Relaxed crystal structures

TiPt8 (I4/mmm), relaxed in r2SCAN:
{"group": "I4/mmm", "cell": {"a": 8.354, "c": 3.908}, "sites": [["Ti", "2a", 0, 0, 0], ["Pt", "8h", 0.3382, 0.3382, 0], ["Pt", "8i", 0.329, 0, 0]]}

TiPd5Au2 (P4/mmm), relaxed in r2SCAN:
{"group": "P4/mmm", "cell": {"a": 3.95, "c": 7.943}, "sites": [["Ti", "1a", 0, 0, 0], ["Pd", "1c", 0.5, 0.5, 0], ["Pd", "4i", 0, 0.5, 0.2353], ["Au", "1b", 0, 0, 0.5], ["Au", "1d", 0.5, 0.5, 0.5]]}

TiPt5Hg2 (P4/mmm), relaxed in r2SCAN:
{"group": "P4/mmm", "cell": {"a": 4.075, "c": 7.878}, "sites": [["Ti", "1a", 0, 0, 0], ["Pt", "1c", 0.5, 0.5, 0], ["Pt", "4i", 0, 0.5, 0.2307], ["Hg", "1b", 0, 0, 0.5], ["Hg", "1d", 0.5, 0.5, 0.5]]}

TiPt5Zn2 (P4/mmm), relaxed in r2SCAN:
{"group": "P4/mmm", "cell": {"a": 3.99, "c": 7.343}, "sites": [["Ti", "1a", 0, 0, 0], ["Pt", "1c", 0.5, 0.5, 0], ["Pt", "4i", 0, 0.5, 0.2591], ["Zn", "1b", 0, 0, 0.5], ["Zn", "1d", 0.5, 0.5, 0.5]]}

TiPt5Cd2 (P4/mmm), relaxed in r2SCAN:
{"group": "P4/mmm", "cell": {"a": 4.058, "c": 7.778}, "sites": [["Ti", "1a", 0, 0, 0], ["Pt", "1c", 0.5, 0.5, 0], ["Pt", "4i", 0, 0.5, 0.2363], ["Cd", "1b", 0, 0, 0.5], ["Cd", "1d", 0.5, 0.5, 0.5]]}

TiPd5Hg2 (P4/mmm), relaxed in r2SCAN:
{"group": "P4/mmm", "cell": {"a": 4.093, "c": 7.696}, "sites": [["Ti", "1a", 0, 0, 0], ["Pd", "1c", 0.5, 0.5, 0], ["Pd", "4i", 0, 0.5, 0.2323], ["Hg", "1b", 0, 0, 0.5], ["Hg", "1d", 0.5, 0.5, 0.5]]}

TiPd5Hg2 (P4/mmm), relaxed in PBEsol:
{"group": "P4/mmm", "cell": {"a": 4.053, "c": 7.649}, "sites": [["Ti", "1a", 0, 0, 0], ["Pd", "1c", 0.5, 0.5, 0], ["Pd", "4i", 0, 0.5, 0.2334], ["Hg", "1b", 0, 0, 0.5], ["Hg", "1d", 0.5, 0.5, 0.5]]}

La3TiBi5 (P63/mcm), relaxed in r2SCAN:
{"group": "P6_3/mcm", "cell": {"a": 9.811, "c": 6.497}, "sites": [["La", "6g", 0.6195, 0, 0.25], ["Ti", "2b", 0, 0, 0], ["Bi", "6g", 0.2493, 0, 0.25], ["Bi", "4d", "1/3", "2/3", 0]]}

TiPd5Hg2 (I4/mmm), relaxed in r2SCAN:
{"group": "I4/mmm", "cell": {"a": 4.075, "c": 15.607}, "sites": [["Ti", "2a", 0, 0, 0], ["Pd", "2b", 0, 0, 0.5], ["Pd", "8g", 0, 0.5, 0.1158], ["Hg", "4e", 0, 0, 0.2552]]}

TiPd5Hg2 (Immm), relaxed in r2SCAN:
{"group": "Immm", "cell": {"a": 5.878, "b": 5.762, "c": 7.636}, "sites": [["Ti", "2a", 0, 0, 0], ["Hg", "2b", 0, 0.5, 0.5], ["Hg", "2c", 0.5, 0.5, 0], ["Pd", "2d", 0.5, 0, 0.5], ["Pd", "8k", 0.25, 0.25, 0.25]]}
